Relaxed point defects in S5Sn2Bi2 (P-3m1)

Each is one defect in a periodic cell, named by the atoms that it adds and removes. Nearby atoms may have rearranged, and its site needn't be the most stable one. Unless it was free, the lattice is the bulk crystal's, which may come from another functional.

One S vacancy (Bi14S34Sn14, charge +2), relaxed in r2SCAN+rVV10:
62
Lattice="8.0947 7.0102 0 -2.0237 10.5153 0 0 0 16.0623" pbc="T T T"
S 2.167 10.566 0.026
S 6.047 10.623 0.008
S 3.995 13.954 0.024
Sn 2.033 5.826 1.588
Sn 6.178 5.872 1.731
Sn 3.988 9.375 1.679
Sn 6.107 12.775 1.655
Sn 2.076 12.881 1.65
Sn -0.047 2.195 1.758
Sn -0.102 9.418 1.767
S -0.056 4.34 3.205
S 4.337 4.814 3.191
S 1.82 8.377 3.179
S 6.145 8.137 3.447
S -0.091 11.609 3.425
S 4.05 11.633 3.413
S 6.09 15.292 3.388
Bi 2.032 3.473 5.246
Bi 2.045 10.489 5.232
Bi 6.087 10.491 5.221
Bi 4.051 14.011 5.236
Bi -0.003 7 5.252
Bi 4.068 6.986 5.259
Bi -2.01 10.495 5.27
S 2.019 5.82 6.638
S 4.069 9.312 6.627
S 2.047 12.855 6.631
S 6.105 12.875 6.63
S 0.138 2.398 6.661
S 5.968 5.852 6.665
S 0.039 9.2 6.653
S -0.033 4.645 9.432
S 4.025 4.665 9.43
S 2.003 8.208 9.435
S 6.034 8.32 9.41
S 0.104 11.668 9.398
S 4.052 11.7 9.425
S 5.934 15.123 9.402
Bi 2.021 3.508 10.826
Bi -0.015 7.028 10.841
Bi 4.027 7.03 10.831
Bi 8.081 7.025 10.793
Bi 2.003 10.533 10.804
Bi 6.074 10.52 10.811
Bi 4.04 14.046 10.817
S 2.022 5.887 12.65
S 6.163 5.911 12.638
S -0.072 9.384 12.617
S -0.017 2.229 12.676
S 4.253 9.144 12.884
S 1.734 12.706 12.872
S 6.128 13.181 12.858
Sn 6.174 8.101 14.295
Sn -0.108 11.645 14.329
Sn 6.118 15.323 14.307
Sn 3.995 4.635 14.414
Sn -0.037 4.745 14.41
Sn 2.082 8.142 14.383
Sn 4.04 11.693 14.475
S 2.077 3.568 16.04
S 3.905 6.955 16.037
S 0.026 6.899 16.055

One Bi vacancy (Bi13S35Sn14, charge -3), relaxed in r2SCAN+rVV10:
62
Lattice="8.0947 7.0102 0 -2.0237 10.5153 0 0 0 16.0623" pbc="T T T"
Sn 2.029 5.833 1.74
Sn 0.004 2.304 1.79
Sn 6.104 5.838 1.785
Sn -0.015 9.346 1.789
Sn 4.121 9.336 1.78
Sn 1.996 12.793 1.778
Sn 6.047 12.896 1.781
S 4.066 11.679 3.246
S 0.03 4.633 3.327
S 4.075 4.692 3.324
S 1.988 8.159 3.319
S 6.061 8.227 3.294
S 0.074 11.698 3.298
S 6.044 15.116 3.303
Bi 1.917 3.417 5.317
Bi 4.175 6.914 5.319
Bi 0.021 7.126 5.319
Bi 1.982 10.444 5.316
Bi 6.162 10.477 5.32
Bi 4.052 14.079 5.321
S 2.057 5.831 6.612
S -0.013 2.389 6.661
S 6.033 5.76 6.669
S 0.093 9.327 6.658
S 4.117 9.313 6.657
S 1.993 12.795 6.66
S 6.084 12.898 6.661
S -0.001 4.727 9.411
S 4.005 4.685 9.414
S 2.025 8.163 9.418
S 6.05 8.16 9.39
S -0.035 11.697 9.391
S 4.028 11.696 9.378
S 6.069 15.219 9.389
Bi 2 3.526 10.83
Bi -0.002 7.04 10.83
Bi 4.05 7.019 10.831
Bi 8.088 7.027 10.811
Bi 2.011 10.541 10.809
Bi 6.057 10.535 10.803
Bi 4.043 14.04 10.803
S -0.041 2.369 12.641
S 6.071 5.805 12.638
S 0.024 9.389 12.642
S 4.062 9.388 12.636
S 2.036 12.849 12.629
S 6.04 12.84 12.639
S 2.004 5.837 12.676
Sn -0.007 4.665 14.399
Sn 4.056 4.684 14.399
Sn 2.006 8.199 14.412
Sn 6.066 8.188 14.38
Sn -0.007 11.691 14.389
Sn 4.044 11.688 14.374
Sn 6.067 15.205 14.388
S 2.003 3.529 15.998
S 0.041 7.043 16
S 4.046 6.976 16
S 6.052 10.435 15.991
S -2.017 10.508 15.991
S 1.956 10.537 15.999
S 4.118 14.064 15.992

One Sn vacancy (Bi14S35Sn13, charge -2), relaxed in r2SCAN+rVV10:
62
Lattice="8.0947 7.0102 0 -2.0237 10.5153 0 0 0 16.0623" pbc="T T T"
S 0 6.99 0.002
S 4.057 14.021 0.005
Sn 1.977 5.776 1.728
Sn 6.119 5.881 1.698
Sn 4.117 9.31 1.724
Sn -0.014 9.399 1.717
Sn 1.967 12.843 1.716
Sn 6.109 12.78 1.709
S 6.08 15.179 3.348
S 0.019 4.72 3.378
S 4.044 4.657 3.354
S 6.013 8.147 3.373
S 2.032 8.172 3.372
S 0.059 11.648 3.375
S 4.051 11.674 3.351
Bi 2.009 3.494 5.193
Bi 0.025 6.936 5.215
Bi 4.092 7.023 5.214
Bi -1.996 10.513 5.176
Bi 1.986 10.511 5.208
Bi 6.079 10.472 5.188
Bi 4.057 13.994 5.229
S 0.008 2.315 6.62
S 2.015 5.794 6.645
S 6.12 5.824 6.622
S 4.103 9.33 6.637
S -0.008 9.37 6.629
S 6.076 12.819 6.632
S 2.03 12.865 6.629
S -0.035 4.699 9.406
S 4.045 4.686 9.415
S 2 8.19 9.415
S 6.057 8.164 9.412
S 0.003 11.714 9.404
S 4.028 11.707 9.418
S 6.05 15.191 9.422
Bi 2.024 3.524 10.826
Bi -0.007 7.018 10.844
Bi 4.048 7.029 10.839
Bi 8.079 7.025 10.835
Bi 2.003 10.539 10.839
Bi 6.063 10.544 10.825
Bi 4.043 14.037 10.855
S 0 2.344 12.676
S 2.009 5.855 12.694
S 6.11 5.888 12.663
S 4.04 9.341 12.693
S 0.007 9.372 12.692
S 6.066 12.799 12.667
S 1.962 12.875 12.672
Sn 4.002 4.646 14.429
Sn -0.011 4.652 14.43
Sn 2.021 8.189 14.37
Sn 6.093 8.192 14.42
Sn -0.015 11.705 14.42
Sn 4.098 11.673 14.42
Sn 6.055 15.248 14.433
S 2.073 3.537 16.033
S 6.038 10.536 16.028
S 6.067 17.473 16.037
S 4.064 7.026 16.059
S 1.998 10.517 16.054

One interstitial S atom (Bi14S36Sn14, charge -2), loosely relaxed in r2SCAN+rVV10:
64
Lattice="8.0947 7.0102 0 -2.0237 10.5153 0 0 0 16.0623" pbc="T T T"
S 3.74 7.129 0.045
S 3.914 13.834 0.019
S 2.155 10.654 0.093
Sn 6.212 5.928 1.456
Sn 2.111 5.871 1.701
Sn -0.076 9.189 1.656
Sn 3.974 9.338 1.721
Sn 2.048 12.914 1.696
Sn 0.195 2.29 1.831
Sn 6.086 12.753 1.837
S 4.374 5.08 2.894
S 6.219 8.208 3.181
S -0.257 11.167 3.244
S 5.939 15.086 3.158
S 1.987 8.192 3.271
S 3.99 11.752 3.329
S -0.15 4.791 3.551
S 2.952 3.182 4.703
Bi 7.991 6.93 5.189
Bi 3.88 7.021 5.237
Bi 6.071 10.574 5.196
Bi -0.12 6.964 5.254
Bi 3.582 14.003 5.261
Bi 1.924 10.719 5.351
S 3.914 9.31 6.529
S -0.214 2.155 6.606
S -0.063 9.512 6.646
S 6.031 12.849 6.601
S 5.803 5.788 6.658
S 1.9 6.148 6.768
Bi 2.23 3.353 7.142
S 2.632 12.497 7.233
S 6.18 15.108 9.177
S 0.035 4.493 9.437
S 3.821 4.693 9.404
S 6.062 8.259 9.384
S 2.037 8.41 9.441
S 0.251 11.818 9.505
S 4.215 11.414 9.562
Bi -1.99 10.428 10.641
Bi 0.009 7.031 10.681
Bi 4.11 14.031 10.663
Bi 4.059 7.102 10.805
Bi 2.093 3.516 11.002
Bi 6.188 10.382 10.953
Bi 2.183 10.536 10.979
S 6.201 5.799 12.24
S -0.143 9.183 12.51
S 6.027 13.061 12.505
S 2.287 13.149 12.614
S 0.032 1.896 12.703
S 2.125 5.989 12.683
S 4.152 9.174 12.726
Sn 6.112 15.142 14.133
Sn 0.034 4.605 14.248
Sn 4.195 4.751 14.296
Sn 0.194 11.723 14.312
Sn 1.954 8.108 14.361
Sn 6.251 8.065 14.405
Sn 4.086 11.604 14.51
S 2.179 3.6 15.628
S -0.091 6.746 15.707
S 6.174 10.334 15.849
S 0.404 0.393 15.962

One interstitial Bi atom (Bi15S35Sn14, charge +3), loosely relaxed in r2SCAN+rVV10:
64
Lattice="8.0947 7.0102 0 -2.0237 10.5153 0 0 0 16.0623" pbc="T T T"
S 0 0.002 -0.002
S 2.022 3.479 0.04
S 4.063 7.027 0.023
S -0.031 7.01 0.055
Sn 0.001 2.368 1.631
Sn 6.044 5.813 1.632
Sn 0.032 9.324 1.634
Sn 2.022 5.833 1.75
Sn 4.002 9.327 1.682
Sn 6.097 12.817 1.67
Sn 2.037 12.875 1.674
S 5.995 8.205 3.289
S 0.077 11.73 3.279
S 6.076 15.096 3.275
S 4.056 4.648 3.362
S 0 4.684 3.352
S 2.045 8.18 3.352
S 4.035 11.665 3.418
Bi -2.015 10.501 4.682
Bi 2.139 3.523 5.182
Bi -0.024 6.884 5.203
Bi 3.97 7.065 5.19
Bi 5.997 10.484 5.203
Bi 2.063 10.561 5.213
Bi 4.087 13.934 5.192
S 0.039 2.234 6.439
S 6.173 5.885 6.424
S -0.09 9.364 6.461
S 2.043 5.828 6.623
S 6.085 12.802 6.641
S 2.063 12.856 6.645
S 4.033 9.351 6.653
Bi 0 0 8.03
S -0.017 4.729 9.418
S 4.005 4.675 9.413
S 2.034 8.179 9.405
S 4.024 11.701 9.435
S 6.157 8.166 9.597
S -0.103 11.647 9.632
S 6.03 15.294 9.619
Bi 4.004 6.969 10.845
Bi 1.982 3.597 10.867
Bi 0.072 7.045 10.855
Bi 2.096 10.466 10.868
Bi 6.091 10.645 10.854
Bi 3.93 14.004 10.876
Bi 8.082 7.03 11.373
S 2.034 5.865 12.642
S 4.025 9.351 12.707
S 6.066 12.844 12.707
S 2.013 12.883 12.696
S -0.011 2.433 12.783
S 5.991 5.802 12.779
S 0.072 9.328 12.771
Sn 4.048 11.696 14.309
Sn -0.028 4.712 14.39
Sn 4.03 4.656 14.385
Sn 2.064 8.203 14.377
Sn 6.036 8.205 14.426
Sn 0.023 11.715 14.428
Sn 6.067 15.161 14.429
S 2.001 10.502 16.037
S 6.099 10.522 16.004
S 4.046 14.053 16.019

One interstitial Sn atom (Bi14S35Sn15, charge +4), relaxed in r2SCAN+rVV10:
64
Lattice="8.0947 7.0102 0 -2.0237 10.5153 0 0 0 16.0623" pbc="T T T"
S 8.093 7.012 -0.001
S 4.184 7.177 0.019
S 2.059 3.298 0.089
S -0.186 7.05 0.156
Sn 0.029 2.37 1.623
Sn 6.03 5.834 1.621
Sn -0.008 9.309 1.621
Sn 4.026 9.324 1.708
Sn 2.015 12.848 1.725
Sn 6.062 12.832 1.697
Sn 2.016 5.841 1.823
S 0.012 4.754 3.349
S 2.122 8.129 3.338
S 3.995 4.619 3.405
S 5.943 8.253 3.374
S 0.157 11.81 3.359
S 5.943 14.964 3.353
S 4.016 11.653 3.681
Bi 6.069 17.483 4.679
Bi 2.147 3.513 5.246
Bi 3.988 7.096 5.238
Bi -0.057 6.891 5.254
Bi 5.975 10.451 5.278
Bi 2.026 10.604 5.32
Bi 4.117 13.913 5.295
S 0.04 2.056 6.495
S 6.291 5.966 6.496
S 2.013 5.87 6.644
S -0.228 9.394 6.559
S 4.049 9.341 6.734
S 6.111 12.812 6.724
S 2.002 12.837 6.758
Sn 8.093 7.013 8.028
S -0.042 4.719 9.334
S 4.065 4.693 9.301
S 2.017 8.189 9.324
S 4.055 11.661 9.414
S 6.297 8.135 9.499
S -0.224 11.562 9.562
S 6.029 15.477 9.562
Bi 4.042 6.925 10.737
Bi 1.951 3.616 10.764
Bi 0.093 7.08 10.78
Bi 2.079 10.434 10.821
Bi 6.127 10.638 10.803
Bi 3.921 14.018 10.814
Bi -0.002 0.046 11.382
S 2.052 5.878 12.378
S 0.123 2.566 12.705
S 5.91 5.722 12.7
S 0.125 9.278 12.684
S 3.947 9.401 12.72
S 6.055 12.775 12.709
S 2.074 12.91 12.654
Sn 4.053 11.688 14.236
Sn 4.053 4.681 14.334
Sn 0.006 4.697 14.36
Sn 2.042 8.206 14.35
Sn 6.076 8.22 14.438
Sn 0.037 11.695 14.439
Sn 6.038 15.161 14.436
S 6.255 10.48 15.902
S 1.882 10.354 16.04
S 4.009 14.233 15.97

One interstitial Sn atom (Bi14S35Sn15, charge +2), relaxed in r2SCAN+rVV10:
64
Lattice="8.0947 7.0102 0 -2.0237 10.5153 0 0 0 16.0623" pbc="T T T"
S -0.001 0.002 -0.001
S 2.018 3.5 0.025
S -0.016 7.006 0.043
S 4.048 7.013 0.013
Sn 0.001 2.367 1.634
Sn 6.047 5.817 1.634
Sn 0.033 9.328 1.642
Sn 2.023 5.834 1.726
Sn 4.005 9.335 1.675
Sn 6.091 12.815 1.662
Sn 2.044 12.873 1.671
S 0.004 4.682 3.343
S 2.045 8.179 3.345
S 6.004 8.198 3.289
S 0.065 11.721 3.277
S 6.082 15.111 3.274
S 4.06 4.654 3.356
S 4.036 11.663 3.385
Bi -2.016 10.502 4.724
Bi 2.104 3.515 5.187
Bi -0.013 6.914 5.205
Bi 3.991 7.04 5.201
Bi 2.062 10.534 5.216
Bi 6.035 10.502 5.206
Bi 4.063 13.96 5.196
S 0.037 2.271 6.448
S 6.142 5.865 6.439
S -0.057 9.35 6.457
S 2.039 5.825 6.63
S 4.053 9.352 6.647
S 6.084 12.82 6.64
S 2.049 12.851 6.644
Sn -2.022 10.511 8.028
S -0.014 4.71 9.42
S 4.021 4.68 9.415
S 2.011 8.178 9.412
S 4.027 11.706 9.428
S 6.119 8.182 9.599
S -0.068 11.67 9.617
S 6.031 15.25 9.609
Bi 4.006 6.998 10.842
Bi 2.008 3.572 10.863
Bi 0.032 7.027 10.854
Bi 2.074 10.492 10.857
Bi 6.078 10.615 10.852
Bi 3.965 14.013 10.873
Bi 8.083 7.031 11.33
S 2.031 5.866 12.679
S 4.027 9.352 12.716
S 6.061 12.846 12.719
S 2.008 12.875 12.704
S -0.018 2.415 12.783
S 6.005 5.814 12.78
S 0.062 9.337 12.77
Sn 4.047 11.695 14.333
Sn -0.023 4.716 14.397
Sn 4.023 4.658 14.387
Sn 2.061 8.195 14.383
Sn 6.035 8.204 14.417
Sn 0.021 11.711 14.424
Sn 6.066 15.164 14.423
S 2.014 10.515 16.048
S 6.085 10.524 16.015
S 4.052 14.034 16.034

One interstitial Sn atom (Bi14S35Sn15, charge +3, atomic moments summing to 0.7 μB), loosely relaxed in r2SCAN+rVV10:
64
Lattice="8.0947 7.0102 0 -2.0237 10.5153 0 0 0 16.0623" pbc="T T T"
S -0.001 0.002 -0.001
S 2.008 3.443 0.034
S 4.097 7.049 0.004
S -0.043 7.032 0.072
Sn 0.003 2.375 1.634
Sn 6.041 5.812 1.631
Sn 0.034 9.323 1.629
Sn 4.01 9.321 1.681
Sn 6.084 12.829 1.661
Sn 2.029 12.867 1.688
Sn 2.017 5.837 1.753
S 5.972 8.21 3.299
S 0.1 11.762 3.286
S 6.039 15.05 3.289
S 4.03 4.638 3.384
S 0.015 4.709 3.353
S 2.061 8.151 3.353
S 4.027 11.665 3.461
Bi 6.069 17.501 4.683
Bi 2.119 3.512 5.207
Bi -0.029 6.904 5.215
Bi 3.985 7.064 5.211
Bi 6.008 10.477 5.215
Bi 2.032 10.566 5.246
Bi 4.088 13.946 5.222
S 0.019 2.164 6.464
S 6.222 5.909 6.455
S -0.137 9.375 6.492
S 2.029 5.839 6.63
S 4.043 9.361 6.661
S 2.039 12.845 6.675
S 6.088 12.8 6.654
Sn -0.001 0.002 8.029
S -0.02 4.731 9.405
S 4.029 4.685 9.383
S 2.025 8.169 9.397
S 4.039 11.691 9.429
S 6.206 8.155 9.566
S -0.153 11.621 9.603
S 6.049 15.366 9.595
Bi 1.98 3.584 10.837
Bi 4.036 6.964 10.812
Bi 0.059 7.054 10.844
Bi 2.083 10.466 10.848
Bi 6.097 10.626 10.844
Bi 3.948 14.017 10.852
Bi -0.002 0.03 11.375
S 2.041 5.866 12.597
S 4.007 9.38 12.705
S 6.053 12.822 12.705
S 2.038 12.893 12.674
S 0.029 2.481 12.769
S 5.968 5.769 12.773
S 0.095 9.321 12.759
Sn 4.051 11.692 14.306
Sn -0.017 4.7 14.398
Sn 4.039 4.662 14.369
Sn 2.057 8.208 14.377
Sn 6.034 8.206 14.431
Sn 0.026 11.716 14.429
Sn 6.064 15.153 14.425
S 6.112 10.499 15.987
S 4.06 14.087 16.025
S 1.97 10.482 16.054

S in place of one Bi atom (Bi13S36Sn14, charge +1), relaxed in r2SCAN+rVV10:
63
Lattice="8.0947 7.0102 0 -2.0237 10.5153 0 0 0 16.0623" pbc="T T T"
S 4.064 7.091 0.032
S 2.064 3.449 0.069
S -0.066 7.015 0.11
S 6.051 17.506 0.162
Sn -0.018 2.313 1.685
Sn 2.028 5.829 1.685
Sn 6.111 5.834 1.696
Sn 4.117 9.298 1.687
Sn -0.014 9.368 1.651
Sn 1.937 12.823 1.714
Sn 6.073 12.936 1.688
S 6.001 8.256 3.298
S 0.119 11.781 3.32
S 6.016 15.027 3.309
S -0.016 4.758 3.444
S 2.16 8.142 3.429
S 3.972 4.563 3.468
S 4.04 11.658 3.662
Bi 2.123 3.492 5.2
Bi -0.038 6.916 5.184
Bi 3.995 7.072 5.166
Bi 6.009 10.384 5.221
Bi 1.997 10.611 5.231
Bi 4.172 13.973 5.238
S -2.014 10.473 5.767
S 0.021 1.857 6.619
S 2.043 5.868 6.603
S 6.48 6.035 6.647
S 6.144 12.789 6.648
S 4.001 9.321 6.657
S -0.391 9.549 6.656
S 2.055 12.876 6.667
S -0.016 4.666 9.364
S 4.071 4.723 9.351
S 1.957 8.185 9.359
S 6.046 8.197 9.41
S -0.031 11.694 9.422
S 4.049 11.7 9.37
S 6.062 15.201 9.432
Bi -0.005 0.028 10.826
Bi 2 3.556 10.792
Bi 0.02 7.035 10.796
Bi 4.033 7.003 10.783
Bi 2.003 10.539 10.78
Bi 6.05 10.543 10.773
Bi 4.046 14.038 10.788
S -0.001 2.424 12.634
S 2.034 5.827 12.637
S 6.017 5.767 12.637
S 0.083 9.392 12.601
S 2.018 12.845 12.724
S 4.036 9.396 12.755
S 6.023 12.826 12.761
Sn -0.005 4.642 14.308
Sn 4.069 4.703 14.306
Sn 1.995 8.226 14.315
Sn 6.066 8.231 14.329
Sn 0.04 11.682 14.309
Sn 4.057 11.69 14.325
Sn 6.022 15.186 14.335
S 6.167 10.375 15.933
S 1.831 10.446 15.996
S 4.161 14.22 15.968

S in place of one Sn atom (Bi14S36Sn13, charge +1, atomic moments summing to 0.7 μB), relaxed in r2SCAN+rVV10:
63
Lattice="8.0947 7.0102 0 -2.0237 10.5153 0 0 0 16.0623" pbc="T T T"
S -0.003 7.022 0.019
S 1.782 3.262 0.11
S 0.129 0.272 0.163
S 0.324 2.117 1.08
Sn 4.166 9.297 1.7
Sn 6.127 12.805 1.739
Sn 1.989 5.827 1.805
Sn 6.058 5.846 1.829
Sn 0.063 9.357 1.779
Sn 2.05 12.754 1.796
S 0.078 4.763 3.332
S 2.033 8.111 3.318
S 4.133 4.679 3.361
S 6.022 8.064 3.359
S 4.077 11.703 3.375
S 6.111 15.182 3.354
S 0.22 11.514 3.477
Bi 2.039 3.477 5.222
Bi 6.123 10.446 5.238
Bi -1.936 10.48 5.24
Bi 0.055 6.921 5.255
Bi 4.162 6.988 5.274
Bi 2.043 10.492 5.31
Bi 4.095 13.966 5.271
S 0.073 2.333 6.641
S 6.095 12.771 6.648
S 2.042 5.753 6.653
S 6.16 5.82 6.654
S 0.028 9.337 6.676
S 4.227 9.305 6.676
S 2.041 12.845 6.662
S -0.115 4.746 9.388
S 4.045 4.727 9.372
S 1.987 8.223 9.386
S 6.07 8.243 9.413
S -0.077 11.641 9.426
S 3.958 11.687 9.402
S 6.005 15.253 9.413
Bi 1.951 3.589 10.79
Bi 3.994 7.038 10.818
Bi 8.064 7.047 10.82
Bi -0.047 7.056 10.8
Bi 1.983 10.525 10.791
Bi 6.024 10.526 10.798
Bi 3.962 14.065 10.78
S 0.013 2.467 12.637
S 1.993 5.858 12.593
S 1.89 12.994 12.637
S -0.061 9.344 12.716
S 4.079 9.299 12.721
S 5.877 5.744 12.802
S 6.06 13.001 12.828
Sn 0.041 11.666 14.178
Sn 4.022 4.678 14.332
Sn -0.056 4.705 14.35
Sn 2.011 8.167 14.426
Sn 6 8.271 14.374
Sn 3.967 11.703 14.443
Sn 6.013 15.145 14.391
S 5.889 10.634 15.856
S 4.139 7.14 16.006
S 1.993 10.495 16.045
S 3.996 13.956 15.958

Bi in place of one S atom (Bi15S34Sn14, charge -1), relaxed in r2SCAN+rVV10:
63
Lattice="8.0947 7.0102 0 -2.0237 10.5153 0 0 0 16.0623" pbc="T T T"
Sn 0.007 2.314 1.73
Sn 2.026 5.827 1.716
Sn 6.08 5.832 1.711
Sn -0.016 9.341 1.71
Sn 4.065 9.338 1.709
Sn 2.016 12.847 1.721
Sn 6.074 12.832 1.719
S 4.167 4.785 3.245
S 0.024 4.645 3.338
S 6.092 8.188 3.335
S 3.926 11.725 3.261
S 6.103 15.044 3.252
S 2.032 8.164 3.352
S -0.057 11.653 3.361
Bi 0.019 6.981 5.216
Bi 4.064 6.995 5.225
Bi 2.027 10.49 5.215
Bi 4.049 14.001 5.219
Bi 2.021 3.467 5.301
Bi -2.021 10.511 5.314
Bi 6.095 10.49 5.289
S 2.058 5.844 6.621
S 6.051 5.788 6.639
S 0.045 9.3 6.621
S 4.043 9.346 6.621
S 2.091 12.823 6.634
S 6.07 12.875 6.623
Bi 0.017 2.334 7.256
S -0.013 4.716 9.433
S 3.99 4.696 9.405
S 2.014 8.202 9.419
S 6.024 8.174 9.436
S 0.019 11.69 9.434
S 4.03 11.658 9.397
S 6.079 15.243 9.394
Bi 4.023 7.011 10.839
Bi -0.015 7.056 10.835
Bi 2.047 10.535 10.84
Bi 4.043 14.044 10.795
Bi 2.037 3.53 10.863
Bi 8.08 7.012 10.857
Bi 6.057 10.548 10.854
S 6.084 5.8 12.627
S 2.076 12.906 12.635
S 6.036 12.882 12.624
S -0.017 2.352 12.683
S 1.999 5.844 12.685
S -0.029 9.363 12.689
S 4.071 9.352 12.685
Sn -0.019 4.67 14.366
Sn 4.041 4.675 14.374
Sn 2.02 8.188 14.41
Sn 6.083 8.189 14.354
Sn -0.001 11.713 14.363
Sn 4.046 11.691 14.364
Sn 6.072 15.204 14.362
S 1.97 3.565 15.971
S 0.003 7.025 16.03
S 4.028 7.02 16.038
S 6.054 10.417 15.981
S 2.038 10.53 16.028
S -1.911 10.554 15.965
S 4.017 14.005 16.044

Sn in place of one S atom (Bi14S34Sn15, charge -2), loosely relaxed in r2SCAN+rVV10:
63
Lattice="8.0947 7.0102 0 -2.0237 10.5153 0 0 0 16.0623" pbc="T T T"
Sn 2.023 5.81 1.732
Sn 6.083 5.833 1.728
Sn 4.082 9.338 1.723
Sn -0.024 9.351 1.725
Sn 2.012 12.846 1.738
Sn 6.076 12.829 1.745
Sn 0.009 2.316 1.752
S 4.171 4.762 3.211
S 3.938 11.743 3.241
S 6.088 15.034 3.23
S 0.029 4.669 3.309
S 6.066 8.189 3.302
S -0.02 11.662 3.335
S 2.03 8.16 3.356
Bi 0.01 7.01 5.228
Bi 4.047 6.977 5.234
Bi 2.056 10.484 5.224
Bi 4.049 13.995 5.232
Bi -0.003 0.039 5.396
Bi 1.991 3.451 5.381
Bi 6.128 10.464 5.359
S 2.036 5.881 6.646
S 0.082 9.314 6.641
S 4.037 9.307 6.642
S 6.079 12.901 6.642
S 6.019 5.785 6.668
S 2.108 12.793 6.66
Sn 0.013 2.337 7.334
S 3.996 4.7 9.392
S 0 4.776 9.425
S 5.982 8.133 9.426
S 2.015 8.19 9.417
S 0.03 11.665 9.42
S 4.036 11.657 9.384
S 6.087 15.249 9.382
Bi 2.02 3.535 10.844
Bi 4.024 7.002 10.842
Bi 8.082 7.015 10.833
Bi -0.008 7.061 10.841
Bi 2.046 10.534 10.828
Bi 6.065 10.54 10.824
Bi 4.046 14.043 10.789
S 6.079 5.791 12.611
S 6.028 12.849 12.597
S 2.067 12.903 12.606
S -0.012 2.372 12.657
S 1.966 5.809 12.666
S -0.022 9.406 12.672
S 4.099 9.366 12.662
Sn 6.067 8.198 14.345
Sn -0.007 4.672 14.36
Sn 4.049 4.67 14.378
Sn 2.014 8.194 14.426
Sn -0.006 11.697 14.352
Sn 4.047 11.69 14.355
Sn 6.07 15.203 14.372
S 1.971 3.569 15.976
S 0.018 7.043 16.008
S 4.039 7.035 16.007
S 6.036 10.403 15.973
S -1.913 10.533 15.953
S 2.014 10.51 15.989
S 4.034 14.029 16.007

Sn in place of one S atom (Bi14S34Sn15, charge -1, atomic moments summing to 0.7 μB), loosely relaxed in r2SCAN+rVV10:
63
Lattice="8.0947 7.0102 0 -2.0237 10.5153 0 0 0 16.0623" pbc="T T T"
Sn 2.008 5.803 1.73
Sn 6.07 5.825 1.727
Sn 4.091 9.326 1.719
Sn -0.027 9.35 1.72
Sn 2.02 12.826 1.735
Sn 6.083 12.828 1.744
Sn 0.011 2.326 1.763
S 4.145 4.75 3.237
S 6.089 15.055 3.233
S 0.029 4.68 3.318
S 6.064 8.185 3.315
S -0.013 11.68 3.338
S 3.954 11.721 3.254
S 2.026 8.168 3.364
Bi 0.008 6.983 5.216
Bi 4.064 6.981 5.222
Bi 2.036 10.483 5.218
Bi 4.058 13.993 5.212
Bi 2.055 3.46 5.413
Bi 6.068 10.467 5.397
Bi 6.07 17.5 5.429
S 2.055 5.885 6.644
S 6.056 12.89 6.646
S 6.022 5.768 6.678
S 0.084 9.293 6.655
S 4.012 9.321 6.666
S 2.117 12.817 6.673
Sn 0.023 2.334 7.312
S -0.013 4.719 9.401
S 4.001 4.701 9.398
S 2.016 8.189 9.407
S 6.059 8.189 9.378
S -0.033 11.704 9.384
S 4.041 11.663 9.386
S 6.086 15.248 9.385
Bi 2.02 3.533 10.847
Bi 4.025 7.015 10.812
Bi 8.082 7.015 10.837
Bi -0.01 7.053 10.83
Bi 2.044 10.543 10.807
Bi 6.069 10.545 10.832
Bi 4.044 14.046 10.795
S 6.065 5.804 12.616
S 2.006 5.856 12.629
S 4.045 9.375 12.646
S 2.056 12.885 12.604
S 6.044 12.87 12.617
S 0.001 2.371 12.666
S -0.005 9.376 12.66
Sn 4.041 11.696 14.35
Sn -0.001 4.667 14.357
Sn 4.054 4.669 14.379
Sn 2.017 8.184 14.413
Sn 6.059 8.198 14.351
Sn -0.006 11.678 14.365
Sn 6.063 15.198 14.374
S 1.973 3.544 15.986
S 0.004 7.038 16.008
S 4.063 7.03 16.007
S 6.045 10.436 15.956
S -1.941 10.548 15.973
S 2.022 10.522 15.999
S 4.025 14.041 16.006

Sn in place of one Bi atom (Bi13S35Sn15, charge +1), relaxed in r2SCAN+rVV10:
63
Lattice="8.0947 7.0102 0 -2.0237 10.5153 0 0 0 16.0623" pbc="T T T"
S -0.051 6.993 0.011
S 4.03 7.029 0.019
S 2.059 10.51 0.048
S 6.061 10.563 0.052
S 4.027 13.992 0.061
Sn -0.003 2.361 1.681
Sn 2.033 5.822 1.719
Sn 6.072 5.837 1.692
Sn 0.02 9.337 1.685
Sn 4.071 9.317 1.718
Sn 2.021 12.819 1.718
Sn 6.067 12.872 1.715
S 4.047 4.643 3.362
S -0.025 4.665 3.373
S 6.175 8.127 3.399
S 2.049 8.186 3.365
S -0.053 11.624 3.417
S 4.048 11.671 3.367
S 6.077 15.247 3.412
Sn -1.999 10.465 5.108
Bi 2.051 3.48 5.24
Bi 4.065 7.009 5.244
Bi 2.004 10.508 5.235
Bi 6.085 10.471 5.232
Bi 0.003 6.992 5.263
Bi 4.085 14.008 5.251
S 0.017 2.121 6.494
S 6.255 5.905 6.537
S 4.026 9.323 6.642
S -0.134 9.399 6.557
S 2.038 12.861 6.648
S 2.069 5.845 6.661
S 6.106 12.821 6.655
S -0.02 4.652 9.401
S 4.044 4.701 9.394
S 1.97 8.216 9.396
S 6.041 8.204 9.407
S -0.013 11.727 9.416
S 4.036 11.703 9.413
S 6.047 15.193 9.404
Bi 2.021 3.524 10.816
Bi -0.023 7.033 10.8
Bi 4.027 7.043 10.796
Bi 8.07 7.033 10.802
Bi 2.005 10.544 10.814
Bi 6.061 10.537 10.821
Bi 4.036 14.043 10.812
S -0.002 2.332 12.7
S 2.013 5.873 12.729
S 6.065 5.895 12.68
S -0.011 9.343 12.704
S 4.008 9.351 12.732
S 2.019 12.869 12.711
S 6.073 12.86 12.719
Sn 6.065 8.18 14.345
Sn -0.003 4.684 14.35
Sn 4.03 4.686 14.356
Sn 2.02 8.177 14.359
Sn 0.001 11.693 14.352
Sn 4.049 11.696 14.366
Sn 6.069 15.205 14.369
S 2.062 3.518 16.057
S 6.068 17.518 16.061
